Relaxed surfaces of Pd6AuZn (C2/m)

Miller indices refer to the conventional cell with roughly a = 8.9 Å, b = 3.9 Å, c = 7.9 Å, beta = 116.2°. A slab's termination, or an adsorbate's site, needn't be the most stable one. Unless it was free, the lattice is the bulk crystal's, which may come from another functional.

A (112) slab with O added as an adsorbate (Au8OPd48Zn8), relaxed in r2SCAN with the first 32 atoms held:
65
Lattice="9.6881 0 0 -0.0037 10.9787 0 0 0 21.152" pbc="T T F"
Pd 4.156 1.361 5.938
Pd 9 1.361 5.938
Au 1.75 5.477 5.866
Au 6.594 5.477 5.866
Pd 4.168 6.868 5.927
Pd 9.012 6.868 5.927
Pd 1.773 8.296 5.919
Pd 6.617 8.296 5.919
Pd 4.197 9.642 5.909
Pd 9.041 9.642 5.909
Pd 1.704 2.662 5.992
Pd 6.548 2.662 5.992
Pd 4.164 4.056 5.982
Pd 9.008 4.056 5.982
Zn 1.781 10.964 6.043
Zn 6.626 10.964 6.043
Pd 0.218 0.062 8.152
Pd 5.062 0.062 8.152
Pd 2.633 1.398 8.198
Pd 7.477 1.398 8.198
Zn 0.179 2.741 8.186
Zn 5.023 2.741 8.186
Pd 2.587 4.097 8.217
Pd 7.431 4.097 8.217
Pd 0.147 5.424 8.223
Pd 4.991 5.424 8.223
Pd 2.603 6.818 8.238
Pd 7.447 6.818 8.238
Au 0.181 8.231 8.187
Au 5.025 8.231 8.187
Pd 2.614 9.622 8.183
Pd 7.458 9.622 8.183
Pd 1.057 1.384 10.443
Pd 5.887 1.403 10.418
Pd 3.494 2.796 10.431
Pd 8.343 2.789 10.428
Pd 1.052 4.112 10.427
Pd 5.899 4.125 10.432
Zn 3.468 5.483 10.464
Zn 8.311 5.475 10.459
Pd 1.027 6.821 10.462
Pd 5.87 6.825 10.454
Pd 3.443 8.163 10.521
Pd 8.285 8.16 10.496
Pd 1.048 9.578 10.495
Pd 5.882 9.577 10.482
Au 3.469 10.969 10.476
Au 8.311 10.969 10.458
Zn 6.731 8.216 12.611
Pd 4.317 1.383 12.729
Pd 9.145 1.373 12.72
Pd 4.322 4.155 12.668
Pd 9.157 4.157 12.671
Pd 1.937 5.517 12.658
Pd 6.784 5.533 12.666
Pd 4.364 6.82 12.706
Pd 9.152 6.838 12.702
Zn 1.785 8.1 12.688
Pd 9.094 9.563 12.728
Pd 6.725 10.932 12.729
Au 6.731 2.748 12.786
Au 1.886 2.761 12.792
Pd 4.401 9.549 12.765
Pd 1.81 10.972 12.784
O 2.672 9.452 13.756

A (112) slab with O added as an adsorbate (Au8OPd48Zn8), relaxed in r2SCAN with the first 32 atoms held:
65
Lattice="9.6881 0 0 -0.0037 10.9787 0 0 0 21.152" pbc="T T F"
Pd 4.156 1.361 5.938
Pd 9 1.361 5.938
Au 1.75 5.477 5.866
Au 6.594 5.477 5.866
Pd 4.168 6.868 5.927
Pd 9.012 6.868 5.927
Pd 1.773 8.296 5.919
Pd 6.617 8.296 5.919
Pd 4.197 9.642 5.909
Pd 9.041 9.642 5.909
Pd 1.704 2.662 5.992
Pd 6.548 2.662 5.992
Pd 4.164 4.056 5.982
Pd 9.008 4.056 5.982
Zn 1.781 10.964 6.043
Zn 6.626 10.964 6.043
Pd 0.218 0.062 8.152
Pd 5.062 0.062 8.152
Pd 2.633 1.398 8.198
Pd 7.477 1.398 8.198
Zn 0.179 2.741 8.186
Zn 5.023 2.741 8.186
Pd 2.587 4.097 8.217
Pd 7.431 4.097 8.217
Pd 0.147 5.424 8.223
Pd 4.991 5.424 8.223
Pd 2.603 6.818 8.238
Pd 7.447 6.818 8.238
Au 0.181 8.231 8.187
Au 5.025 8.231 8.187
Pd 2.614 9.622 8.183
Pd 7.458 9.622 8.183
Pd 1.054 1.394 10.432
Pd 5.889 1.405 10.415
Pd 3.499 2.797 10.425
Pd 8.342 2.799 10.424
Pd 1.053 4.12 10.425
Pd 5.904 4.123 10.429
Zn 3.474 5.48 10.462
Zn 8.313 5.486 10.461
Pd 1.022 6.831 10.467
Pd 5.879 6.822 10.453
Pd 3.44 8.163 10.508
Pd 8.284 8.185 10.506
Pd 1.041 9.589 10.491
Pd 5.882 9.579 10.458
Au 3.463 10.97 10.477
Au 8.32 10.97 10.47
Pd 1.949 5.5 12.648
Zn 6.695 8.218 12.612
Pd 4.316 1.366 12.722
Pd 9.15 1.39 12.717
Pd 4.333 4.145 12.678
Pd 9.166 4.162 12.664
Pd 6.767 5.522 12.669
Pd 4.353 6.832 12.707
Pd 9.122 6.828 12.688
Zn 1.975 8.072 12.674
Pd 4.343 9.574 12.734
Pd 6.71 10.919 12.708
Au 1.894 2.742 12.78
Au 6.734 2.739 12.788
Pd 9.026 9.578 12.837
Pd 1.91 10.947 12.837
O 1.088 9.365 13.776
